Relaxed structures from a DFT study of interstitial H in amorphous In-Ga-Zn oxide (In:Ga:Zn = 4:2:3)

They can include metastable forms and reference structures, such as a clean host or a free molecule. Learned potentials proposed many of the starting structures, and made any amorphous part.

A periodic cell (Ga16HIn32O96Zn24, charge +1), relaxed in r2SCAN:
169
Lattice="12.9624 0 0 0 12.9624 0 0 0 12.9624" pbc="T T T"
Ga 0.839 9.089 0.028
In 1.102 5.641 0.279
O 2.392 10.064 0.278
Zn 4.579 4.211 0.524
Zn 2.65 1.67 0.649
Zn 1.563 11.836 0.645
O 9.569 12.293 0.657
Zn 4.955 11.81 0.801
O 12.654 11.996 0.769
O 9.741 5.208 0.905
Ga 9.62 1.118 1.007
In 6.312 1.725 1.011
O 12.877 4.113 1.172
O 12.451 9.038 1.229
O 3.112 12.743 1.21
O 4.075 7.392 1.303
Zn 5.941 6.704 1.395
O 7.574 7.671 1.431
In 7.437 9.716 1.444
In 11.035 10.772 1.394
O 11.262 1.705 1.492
O 6.267 3.697 1.486
In 9.645 7.34 1.491
O 1.066 1.82 1.751
Zn 3.497 9.235 1.76
O 5.243 10.147 1.876
Zn 11.208 4.792 1.996
O 9.577 9.44 2.136
O 5.563 0.143 2.216
O 8.214 1.29 2.224
O 1.177 6.388 2.164
O 3.726 4.377 2.388
In 12.657 0.3 2.557
O 11.2 6.774 2.728
In 3.119 6.396 2.915
Ga 0.374 3.21 2.966
In 0.092 7.976 2.996
Zn 7.307 12.69 3.042
O 2.213 8.781 3.148
Ga 6.246 4.179 3.246
O 6.005 5.998 3.24
O 11.171 11.947 3.182
In 3.399 12.735 3.225
O 7.538 10.809 3.269
O 11.762 4.048 3.698
Ga 3.409 3.221 3.801
O 1.315 12.165 3.831
Zn 8.627 1.972 4.03
O 7.855 3.775 4.011
O 12.917 1.714 4.135
O 1.707 3.865 4.112
Zn 9.074 9.766 4.062
In 5.677 10.246 4.092
O 3.257 1.446 4.379
O 12.602 9.497 4.395
Zn 1.778 10.244 4.384
O 3.834 11.13 4.441
O 5.142 3.307 4.508
Zn 11.239 5.832 4.452
Ga 6.639 7.124 4.532
O 8.25 8.044 4.599
O 5.226 8.29 4.588
O 7.364 0.572 4.839
O 2.951 6.329 4.962
O 12.921 6.7 5.015
In 11.758 11.346 5.072
Zn 11.546 2.559 5.209
In 1.303 0.652 5.514
In 5.709 1.625 5.606
O 9.694 2.278 5.595
In 1.27 5.217 5.627
O 9.7 10.857 5.591
O 9.912 5.614 5.772
In 8.211 4.299 5.941
In 3.599 8.043 5.946
O 6.379 10.971 5.942
Zn 8.029 11.967 5.952
O 6.966 6.145 6.135
O 12.326 0.059 6.172
O 1.864 9.267 6.191
In 12.902 8.385 6.269
Zn 4.143 11.412 6.422
O 12.573 3.779 6.529
In 8.919 7.365 6.505
O 4.837 0.306 6.901
O 2.336 12.166 6.885
O 1.963 1.944 7.027
O 6.948 2.727 6.973
O 12.367 10.336 7.013
O 10.881 7.941 7.053
Zn 10.997 4.633 7.22
O 4.348 9.595 7.199
O 4.372 6.782 7.541
O 8.344 9.241 7.535
In 8.995 1.864 7.628
O 1.876 4.808 7.569
Zn 6.369 9.88 7.56
In 10.338 9.973 7.571
O 9.232 3.962 7.732
Ga 0.918 3.219 7.813
O 7.993 12.887 7.841
Zn 3.215 0.782 7.942
Ga 6.292 6.453 7.937
In 1.255 10.774 7.959
Zn 11.824 12.928 8.03
O 0.271 7.704 8.331
Zn 6.008 12.809 8.435
O 10.775 1.51 8.53
O 8.222 6.563 8.451
In 3.593 5.2 8.7
O 10.497 11.635 8.718
Ga 6.431 3.077 8.782
O 5.791 4.809 8.753
Ga 11.476 7.332 8.844
O 6.186 8.148 8.815
O 11.04 5.53 8.96
In 4.134 8.578 9.053
O 5.78 11.041 9.13
O 5.582 1.556 9.312
Ga 8.854 12.075 9.28
O 0.243 12.217 9.27
O 0.365 2.663 9.444
Zn 9.016 4.984 9.353
In 8.239 8.465 9.53
O 2.268 9.681 9.509
O 10.394 8.724 9.579
O 8.054 2.665 9.664
O 3.167 0.338 9.816
O 3.337 3.53 9.855
O 3.128 6.881 10.031
Zn 11.434 2.253 10.097
In 1.146 7.771 10.232
In 1.235 0.919 10.333
O 8.273 10.622 10.29
Zn 11.987 5.169 10.639
O 12.094 7.187 10.793
O 9.021 0.082 10.857
In 4.671 1.042 11.122
In 6.231 10.293 11.075
Ga 8.095 1.647 11.172
Ga 2.228 3.889 11.202
O 0.814 5.073 11.223
O 8.559 5.117 11.201
O 4.442 9.078 11.194
In 3.034 10.827 11.177
Ga 11.164 8.818 11.328
In 12.374 11.75 11.324
O 12.187 0.921 11.388
O 7.477 8.246 11.432
O 0.002 9.591 11.369
O 11.177 3.629 11.557
Zn 7.238 6.375 11.738
O 1.51 12.157 11.664
O 4.748 11.869 11.835
O 6.611 1.065 12.042
O 1.61 2.312 12.008
O 10.661 10.615 11.959
Ga 8.965 11.511 12.014
In 3.848 7.059 12.101
H 8.957 8.188 12.111
O 1.676 7.556 12.343
Ga 9.553 4.156 12.396
O 9.891 8.009 12.455
O 3.026 4.978 12.572
O 5.596 5.921 12.558
O 8.962 2.383 12.671
O 7.328 10.933 12.78
O 4.357 2.203 12.925
In 12.578 2.365 12.923

A periodic cell (Ga16HIn32O96Zn24, charge +1), relaxed in HSE06:
169
Lattice="12.9624 0 0 0 12.9624 0 0 0 12.9624" pbc="T T T"
Ga 0.838 9.074 0.03
In 1.106 5.638 0.279
O 2.392 10.048 0.272
Zn 4.572 4.2 0.537
Zn 2.636 1.65 0.639
Zn 1.568 11.818 0.64
O 9.575 12.287 0.644
Zn 4.945 11.806 0.806
O 12.659 11.987 0.769
O 9.755 5.227 0.885
Ga 9.616 1.112 0.998
In 6.303 1.721 1.015
O 12.883 4.113 1.171
O 12.459 9.048 1.236
O 3.105 12.733 1.227
O 4.064 7.373 1.312
Zn 5.945 6.71 1.41
O 7.58 7.688 1.419
In 7.439 9.724 1.442
In 11.035 10.777 1.391
O 11.263 1.689 1.472
O 6.245 3.673 1.515
In 9.643 7.352 1.476
O 1.046 1.817 1.747
Zn 3.502 9.22 1.759
O 5.246 10.139 1.879
Zn 11.227 4.825 1.978
O 1.165 6.406 2.148
O 9.577 9.449 2.123
O 5.564 0.144 2.204
O 8.221 1.284 2.219
O 3.744 4.388 2.425
In 12.649 0.301 2.551
O 11.188 6.793 2.723
In 3.09 6.391 2.911
Ga 0.356 3.201 2.965
In 0.085 7.985 2.995
Zn 7.297 12.692 3.042
O 2.196 8.784 3.132
O 6.038 5.995 3.25
O 11.197 11.929 3.176
In 3.379 12.726 3.233
Ga 6.202 4.171 3.271
O 7.525 10.8 3.266
O 11.748 4.054 3.684
Ga 3.379 3.212 3.811
O 1.309 12.152 3.832
Zn 8.619 1.975 4.034
O 12.892 1.708 4.13
O 7.799 3.75 4.054
O 1.685 3.886 4.097
Zn 9.063 9.753 4.057
In 5.678 10.239 4.096
O 3.164 1.444 4.331
Zn 11.243 5.84 4.448
O 12.601 9.482 4.409
Zn 1.772 10.229 4.386
O 3.852 11.138 4.434
O 5.109 3.26 4.521
Ga 6.646 7.118 4.55
O 8.253 8.034 4.618
O 5.242 8.293 4.614
O 7.369 0.565 4.84
O 2.943 6.347 4.952
O 12.923 6.699 5.028
In 11.759 11.327 5.067
Zn 11.537 2.595 5.197
In 1.287 0.64 5.5
In 5.763 1.639 5.638
O 9.689 2.289 5.604
In 1.276 5.225 5.622
O 9.712 10.844 5.581
O 9.909 5.62 5.771
O 6.378 10.965 5.939
In 8.224 4.304 5.951
In 3.608 8.039 5.954
Zn 8.032 11.96 5.963
O 6.971 6.139 6.145
O 12.343 0.012 6.169
O 1.875 9.246 6.183
In 12.916 8.381 6.278
Zn 4.144 11.412 6.419
O 12.568 3.793 6.533
In 8.926 7.364 6.514
O 4.84 0.327 6.89
O 2.338 12.155 6.892
O 1.937 1.93 7.003
O 6.963 2.738 6.994
O 12.383 10.315 7.027
O 10.888 7.938 7.054
Zn 10.998 4.655 7.23
O 4.341 9.59 7.212
O 1.896 4.79 7.541
O 4.369 6.782 7.545
O 8.357 9.236 7.532
In 9.005 1.879 7.641
Zn 6.364 9.88 7.563
In 10.347 9.962 7.556
O 9.236 3.969 7.737
Ga 0.92 3.215 7.796
O 7.997 12.903 7.84
Zn 3.205 0.788 7.924
Ga 6.293 6.45 7.939
In 1.25 10.788 7.971
Zn 11.819 12.92 8.029
O 0.28 7.698 8.336
O 8.222 6.574 8.448
Zn 6.01 12.822 8.431
O 10.765 1.496 8.545
O 5.787 4.81 8.749
In 3.584 5.217 8.697
O 10.473 11.629 8.671
Ga 6.436 3.084 8.798
Ga 11.487 7.342 8.847
O 6.186 8.147 8.803
O 11.045 5.546 8.969
In 4.141 8.579 9.058
O 5.796 11.049 9.135
O 5.597 1.561 9.333
Ga 8.853 12.076 9.271
O 0.238 12.214 9.285
O 0.379 2.65 9.425
Zn 9.023 5.006 9.355
In 8.244 8.473 9.516
O 2.273 9.691 9.512
O 10.399 8.723 9.575
O 8.055 2.665 9.671
O 3.164 0.404 9.812
O 3.334 3.578 9.862
O 3.126 6.898 10.034
Zn 11.46 2.245 10.098
In 1.151 7.797 10.229
In 1.237 0.919 10.339
O 8.279 10.624 10.281
Zn 11.987 5.185 10.652
O 12.109 7.205 10.788
O 9.001 0.077 10.85
In 4.676 1.036 11.126
In 6.241 10.294 11.065
Ga 8.09 1.646 11.174
Ga 2.225 3.89 11.21
O 0.806 5.061 11.248
O 8.555 5.113 11.204
O 4.455 9.077 11.188
In 3.043 10.796 11.199
Ga 11.168 8.833 11.316
In 12.4 11.754 11.345
O 12.212 0.919 11.398
O 7.495 8.24 11.404
O 0.009 9.593 11.379
O 11.178 3.63 11.557
Zn 7.231 6.378 11.731
O 1.535 12.146 11.656
O 4.743 11.863 11.83
O 10.678 10.633 11.935
O 1.602 2.317 12.008
Ga 8.973 11.506 12.001
O 6.608 1.082 12.052
In 3.843 7.045 12.105
H 8.97 8.189 12.096
O 1.678 7.551 12.335
Ga 9.554 4.155 12.392
O 9.897 8.037 12.453
O 3.021 4.978 12.585
O 5.591 5.936 12.566
O 8.969 2.381 12.664
O 7.342 10.909 12.764
O 4.349 2.191 12.921
In 12.577 2.371 12.925

A periodic cell (Ga16In32O96Zn24), relaxed in r2SCAN:
168
Lattice="12.9624 0 0 0 12.9624 0 0 0 12.9624" pbc="T T T"
Ga 0.828 9.059 0.021
In 1.119 5.63 0.279
O 2.367 10.055 0.286
Zn 4.627 4.238 0.511
Zn 1.552 11.829 0.642
Zn 2.657 1.654 0.653
O 9.559 12.294 0.653
Zn 4.994 11.772 0.783
O 12.644 11.992 0.767
O 9.722 5.142 0.949
Ga 9.615 1.117 1.002
In 6.307 1.702 1.012
O 12.883 4.095 1.187
O 7.605 7.574 1.211
O 12.462 9.043 1.248
O 3.121 12.722 1.187
In 9.746 7.337 1.332
O 4.059 7.377 1.313
Zn 5.917 6.686 1.436
In 7.459 9.633 1.355
In 11.019 10.757 1.37
O 11.262 1.7 1.483
O 6.272 3.667 1.506
Zn 3.48 9.222 1.744
O 1.071 1.802 1.752
O 5.246 10.094 1.845
Zn 11.207 4.772 2.01
O 9.564 9.403 2.105
O 5.569 0.11 2.212
O 8.215 1.27 2.231
O 1.165 6.37 2.165
O 3.755 4.394 2.405
In 12.644 0.285 2.546
O 11.195 6.765 2.72
In 3.097 6.405 2.927
Ga 0.369 3.196 2.96
In 0.074 7.956 2.996
Zn 7.33 12.641 3.016
O 2.211 8.754 3.152
O 7.532 10.752 3.207
O 11.156 11.929 3.172
In 3.407 12.721 3.202
Ga 6.24 4.164 3.258
O 6.056 5.99 3.258
O 11.765 4.046 3.718
Ga 3.406 3.218 3.796
O 1.318 12.153 3.808
Zn 8.62 1.945 4.041
O 7.836 3.739 4.038
Zn 9.061 9.736 4.035
O 12.899 1.701 4.127
O 1.701 3.854 4.108
In 5.68 10.216 4.055
O 3.245 1.436 4.351
Zn 11.199 5.842 4.446
O 12.592 9.49 4.386
Zn 1.762 10.236 4.362
O 3.845 11.116 4.416
O 5.132 3.294 4.523
Ga 6.629 7.115 4.576
O 8.224 8.049 4.642
O 5.205 8.268 4.582
O 7.361 0.531 4.825
O 2.928 6.32 4.973
O 12.901 6.689 5.006
In 11.727 11.327 5.069
Zn 11.535 2.564 5.203
In 1.297 0.637 5.49
In 5.723 1.606 5.599
O 9.686 2.272 5.606
In 1.241 5.203 5.624
O 9.682 10.824 5.584
O 9.892 5.612 5.785
In 3.578 8.04 5.949
O 6.377 10.933 5.92
In 8.2 4.293 5.957
Zn 8.024 11.935 5.957
O 12.322 0.041 6.158
O 6.957 6.13 6.162
O 1.847 9.274 6.169
In 12.888 8.377 6.258
Zn 4.152 11.4 6.397
O 12.55 3.771 6.535
In 8.904 7.368 6.552
O 4.835 0.294 6.891
O 2.336 12.159 6.858
O 1.949 1.931 7.007
O 6.944 2.703 6.98
O 10.879 7.926 7.048
O 12.349 10.329 7.006
Zn 10.971 4.624 7.238
O 4.322 9.597 7.19
O 4.346 6.772 7.536
In 8.983 1.867 7.642
O 1.86 4.786 7.561
O 8.353 9.238 7.593
Zn 6.373 9.86 7.556
In 10.338 9.953 7.607
Ga 0.903 3.199 7.807
O 9.199 3.971 7.762
O 7.988 12.882 7.838
Zn 3.201 0.766 7.925
In 1.248 10.768 7.927
Ga 6.281 6.449 7.958
Zn 11.82 12.928 8.018
O 0.285 7.689 8.289
Zn 6 12.8 8.435
O 10.775 1.517 8.519
O 8.207 6.569 8.491
O 5.762 4.789 8.72
In 3.572 5.19 8.693
O 6.176 8.163 8.745
O 10.495 11.645 8.713
Ga 6.419 3.071 8.789
Ga 11.494 7.319 8.842
O 11.021 5.52 8.966
In 4.134 8.572 9.047
O 5.768 11.035 9.118
O 5.579 1.544 9.316
Ga 8.853 12.079 9.284
O 0.236 12.202 9.253
O 0.353 2.633 9.431
Zn 8.983 5.001 9.411
O 2.245 9.678 9.477
In 8.242 8.457 9.624
O 10.405 8.712 9.577
O 8.039 2.678 9.686
O 3.155 0.335 9.802
O 3.328 3.516 9.849
O 3.124 6.864 10.026
Zn 11.422 2.245 10.1
In 1.161 7.806 10.206
In 1.22 0.896 10.329
O 8.273 10.646 10.303
Zn 11.977 5.168 10.651
O 12.161 7.157 10.725
O 9.028 0.095 10.856
In 4.657 1.03 11.123
In 6.198 10.294 11.07
Ga 8.082 1.641 11.181
Ga 2.244 3.857 11.219
O 4.354 9.088 11.181
In 3.003 10.807 11.177
O 0.783 4.972 11.28
O 8.521 5.173 11.264
In 12.349 11.719 11.311
O 12.181 0.906 11.383
O 7.155 8.366 11.353
Ga 11.129 8.742 11.371
O 12.944 9.565 11.373
O 11.152 3.615 11.554
O 1.486 12.133 11.654
O 4.72 11.864 11.823
O 6.599 1.043 12.041
O 1.621 2.271 12.007
Zn 7.443 6.615 12.035
O 10.646 10.602 11.978
Ga 8.946 11.502 12.012
In 3.894 7.045 12.086
O 1.685 7.537 12.334
Ga 9.527 4.16 12.4
O 9.936 7.846 12.358
O 3.045 4.963 12.568
O 5.642 5.931 12.584
O 8.939 2.378 12.679
O 7.288 10.983 12.798
O 4.36 2.205 12.925
In 12.579 2.366 12.911

A periodic cell (Ga16In32O96Zn24), relaxed in HSE06:
168
Lattice="12.9624 0 0 0 12.9624 0 0 0 12.9624" pbc="T T T"
Ga 0.831 9.046 0.023
In 1.119 5.627 0.28
O 2.372 10.038 0.279
Zn 4.612 4.225 0.524
Zn 2.641 1.632 0.641
Zn 1.556 11.807 0.637
O 9.563 12.287 0.641
Zn 4.976 11.769 0.79
O 12.649 11.987 0.767
O 9.721 5.151 0.939
Ga 9.611 1.11 0.992
In 6.296 1.7 1.014
O 12.885 4.096 1.186
O 7.6 7.609 1.234
O 3.11 12.713 1.208
In 9.728 7.346 1.33
O 4.051 7.362 1.322
O 12.482 9.065 1.262
Zn 5.924 6.698 1.445
In 7.463 9.655 1.37
In 11.023 10.76 1.367
O 11.26 1.685 1.464
O 6.244 3.645 1.533
O 1.049 1.801 1.747
Zn 3.486 9.209 1.749
O 5.248 10.095 1.856
Zn 11.221 4.804 1.992
O 1.155 6.391 2.147
O 9.565 9.419 2.099
O 5.567 0.116 2.198
O 8.221 1.266 2.225
O 3.765 4.403 2.442
In 12.636 0.287 2.539
O 11.183 6.782 2.715
In 3.071 6.401 2.922
Ga 0.35 3.189 2.959
In 0.066 7.967 2.994
Zn 7.314 12.65 3.019
O 2.197 8.758 3.14
O 7.52 10.754 3.215
O 11.185 11.912 3.167
In 3.385 12.714 3.213
Ga 6.194 4.158 3.28
O 6.077 5.987 3.266
O 11.75 4.05 3.703
Ga 3.375 3.209 3.807
O 1.312 12.141 3.813
Zn 8.611 1.952 4.041
Zn 9.056 9.727 4.033
O 12.877 1.695 4.122
O 7.778 3.717 4.079
O 1.678 3.874 4.095
In 5.682 10.213 4.066
O 3.156 1.435 4.305
Zn 11.205 5.849 4.441
O 12.591 9.476 4.402
Zn 1.753 10.222 4.367
O 3.864 11.129 4.413
O 5.099 3.249 4.534
Ga 6.637 7.109 4.585
O 5.223 8.273 4.607
O 8.23 8.039 4.657
O 7.364 0.531 4.828
O 2.92 6.341 4.961
O 12.905 6.688 5.017
In 11.731 11.311 5.064
Zn 11.528 2.595 5.194
In 1.28 0.626 5.479
In 5.771 1.62 5.631
O 9.68 2.283 5.612
In 1.25 5.213 5.618
O 9.696 10.817 5.576
O 9.89 5.617 5.782
O 6.381 10.93 5.922
In 8.213 4.299 5.964
In 3.588 8.039 5.955
Zn 8.031 11.932 5.964
O 12.337 -0.001 6.156
O 6.963 6.124 6.166
O 1.859 9.256 6.164
In 12.904 8.374 6.265
Zn 4.145 11.401 6.399
O 12.547 3.783 6.539
In 8.913 7.366 6.555
O 4.837 0.313 6.882
O 2.333 12.151 6.869
O 1.927 1.917 6.985
O 6.957 2.715 7
O 10.886 7.924 7.049
O 12.367 10.31 7.018
Zn 10.973 4.643 7.245
O 4.316 9.593 7.202
O 1.881 4.768 7.532
O 4.343 6.771 7.536
O 8.37 9.233 7.585
Zn 6.369 9.862 7.559
In 10.349 9.943 7.592
In 8.992 1.881 7.651
Ga 0.906 3.195 7.79
O 9.203 3.975 7.763
O 7.992 12.899 7.838
Zn 3.192 0.773 7.911
In 1.243 10.779 7.941
Ga 6.282 6.446 7.954
Zn 11.815 12.922 8.017
O 0.297 7.684 8.287
Zn 6.004 12.811 8.431
O 10.763 1.503 8.533
O 8.208 6.579 8.482
O 5.759 4.792 8.719
In 3.566 5.206 8.689
O 6.175 8.159 8.728
O 10.471 11.64 8.663
Ga 6.422 3.077 8.804
Ga 11.508 7.327 8.842
O 11.026 5.535 8.972
In 4.142 8.572 9.049
O 5.788 11.042 9.127
O 5.593 1.548 9.337
Ga 8.852 12.078 9.274
O 0.23 12.2 9.27
O 0.367 2.619 9.413
Zn 8.993 5.021 9.406
O 2.252 9.687 9.482
In 8.255 8.465 9.598
O 10.412 8.709 9.575
O 8.037 2.678 9.691
O 3.152 0.395 9.801
O 3.319 3.563 9.852
O 3.123 6.88 10.025
Zn 11.446 2.236 10.101
In 1.17 7.825 10.199
In 1.221 0.894 10.335
O 8.284 10.642 10.291
Zn 11.977 5.184 10.662
O 12.184 7.173 10.711
O 9.008 0.087 10.849
In 4.665 1.016 11.126
In 6.215 10.278 11.061
Ga 8.078 1.639 11.181
Ga 2.238 3.859 11.225
O 4.368 9.079 11.175
In 3.014 10.779 11.197
O 0.775 4.962 11.303
O 8.521 5.165 11.261
O 7.176 8.35 11.314
In 12.376 11.723 11.334
O 12.203 0.905 11.394
Ga 11.143 8.754 11.362
O 12.955 9.568 11.383
O 11.151 3.62 11.554
O 1.51 12.123 11.647
O 4.719 11.852 11.82
O 1.61 2.276 12.006
Zn 7.397 6.589 11.984
O 10.665 10.618 11.958
Ga 8.958 11.494 11.998
O 6.597 1.059 12.051
In 3.879 7.036 12.092
O 1.685 7.53 12.327
Ga 9.527 4.159 12.4
O 9.996 7.852 12.381
O 3.036 4.962 12.579
O 5.623 5.941 12.592
O 8.947 2.375 12.67
O 7.308 10.948 12.778
O 4.35 2.189 12.917
In 12.576 2.372 12.913

A periodic cell (Ga16HIn32O96Zn24, charge +1), relaxed in r2SCAN:
169
Lattice="12.9624 0 0 0 12.9624 0 0 0 12.9624" pbc="T T T"
Ga 0.824 9.086 0.03
In 1.076 5.635 0.287
O 2.383 10.063 0.272
Zn 4.548 4.21 0.547
Zn 1.531 11.829 0.649
Zn 2.629 1.658 0.66
O 9.525 12.258 0.678
Zn 4.911 11.817 0.811
O 12.629 12.005 0.776
O 9.718 5.17 0.886
Ga 9.606 1.085 1.009
In 6.294 1.724 0.998
O 12.855 4.101 1.173
O 3.082 12.732 1.221
O 4.074 7.4 1.297
O 12.468 9.06 1.262
Zn 5.947 6.726 1.39
In 9.673 7.357 1.407
In 11.027 10.76 1.398
O 11.242 1.688 1.492
O 6.254 3.696 1.478
O 7.575 7.676 1.467
In 7.443 9.714 1.456
O 1.047 1.815 1.757
Zn 3.489 9.241 1.759
O 5.23 10.156 1.873
Zn 11.179 4.782 1.994
O 5.542 0.15 2.211
O 8.193 1.289 2.211
O 1.171 6.38 2.171
O 9.573 9.445 2.155
O 3.711 4.395 2.397
In 12.64 0.293 2.568
O 11.186 6.766 2.707
In 3.113 6.419 2.926
Ga 0.357 3.211 2.968
In 0.079 7.961 3.001
Zn 7.286 12.69 3.034
Ga 6.235 4.185 3.237
O 5.988 6.002 3.237
O 2.223 8.758 3.155
O 11.155 11.941 3.189
In 3.377 12.732 3.237
O 7.524 10.812 3.276
O 11.742 4.042 3.697
Ga 3.393 3.231 3.801
O 1.302 12.158 3.84
Zn 8.614 1.968 4.019
O 7.843 3.771 4.001
O 12.906 1.711 4.141
O 1.689 3.865 4.115
Zn 9.069 9.759 4.061
In 5.662 10.24 4.087
O 3.252 1.453 4.375
Zn 11.22 5.837 4.434
O 12.615 9.491 4.399
Zn 1.773 10.229 4.385
O 3.818 11.12 4.444
O 5.128 3.322 4.501
Ga 6.629 7.123 4.53
O 8.227 8.054 4.616
O 5.211 8.286 4.591
O 7.35 0.57 4.83
O 2.946 6.324 4.977
O 12.909 6.692 5.014
In 11.748 11.332 5.073
Zn 11.532 2.561 5.203
In 1.287 0.642 5.52
In 5.692 1.633 5.578
O 9.684 2.265 5.584
In 1.263 5.214 5.636
O 9.691 10.847 5.596
O 9.897 5.61 5.76
In 8.196 4.294 5.933
O 6.356 10.973 5.937
Zn 8.016 11.957 5.934
In 3.597 8.035 5.961
O 6.952 6.143 6.139
O 12.314 0.043 6.174
O 1.863 9.26 6.202
In 12.897 8.377 6.271
Zn 4.146 11.406 6.425
O 12.575 3.781 6.524
In 8.91 7.361 6.5
O 4.816 0.318 6.868
O 2.334 12.155 6.887
O 1.948 1.938 7.024
O 6.937 2.727 6.953
O 10.873 7.929 7.049
O 12.357 10.326 7.018
Zn 10.99 4.633 7.196
O 4.356 9.584 7.216
O 8.327 9.236 7.532
In 8.996 1.845 7.618
O 1.887 4.797 7.579
O 4.377 6.781 7.566
Zn 6.37 9.882 7.558
In 10.332 9.957 7.574
O 9.229 3.946 7.714
Ga 0.91 3.216 7.811
O 7.987 12.87 7.825
Zn 3.206 0.779 7.935
Ga 6.294 6.455 7.949
In 1.251 10.76 7.952
Zn 11.803 12.902 8.029
O 0.272 7.697 8.324
O 8.222 6.553 8.448
Zn 6.008 12.874 8.386
O 10.784 1.505 8.514
In 3.595 5.193 8.724
O 10.467 11.617 8.731
Ga 6.437 3.079 8.76
O 5.803 4.814 8.779
Ga 11.476 7.329 8.847
O 11.042 5.519 8.942
O 6.192 8.144 8.865
In 4.134 8.572 9.069
O 5.767 11.111 9.076
O 5.523 1.592 9.272
Zn 9.048 4.981 9.323
Ga 8.806 12.019 9.268
O 0.23 12.197 9.262
O 0.366 2.667 9.446
In 8.243 8.45 9.529
O 2.26 9.673 9.515
O 8.048 2.583 9.616
O 10.388 8.716 9.578
O 3.141 0.346 9.812
O 3.364 3.531 9.903
Zn 11.433 2.242 10.085
O 3.128 6.887 10.053
In 1.129 7.777 10.238
In 1.209 0.908 10.33
O 8.215 10.551 10.278
Zn 11.989 5.155 10.627
O 8.949 0.015 10.85
O 12.093 7.162 10.767
In 6.155 10.476 11.032
In 4.622 1.122 11.097
Ga 8.082 1.615 11.153
Ga 2.215 3.88 11.221
O 8.561 4.966 11.16
O 0.809 5.066 11.227
O 4.476 9.124 11.185
In 3.002 10.829 11.183
In 12.353 11.725 11.297
O 12.171 0.904 11.377
Ga 11.119 8.768 11.371
O 12.94 9.563 11.376
O 7.561 8.005 11.451
O 11.202 3.603 11.551
Zn 7.204 6.114 11.721
O 1.481 12.149 11.665
O 4.7 11.925 11.838
H 8.465 8.089 11.948
O 10.653 10.628 11.939
O 6.569 1.099 12.01
O 1.599 2.295 12.01
Ga 8.961 11.47 12.025
In 3.823 7.054 12.116
Ga 9.584 4.094 12.397
O 1.663 7.552 12.351
O 9.87 8.038 12.461
O 8.977 2.324 12.644
O 3.002 4.978 12.589
O 5.563 5.899 12.569
O 7.314 10.881 12.75
O 4.328 2.212 12.938
In 12.568 2.34 12.927
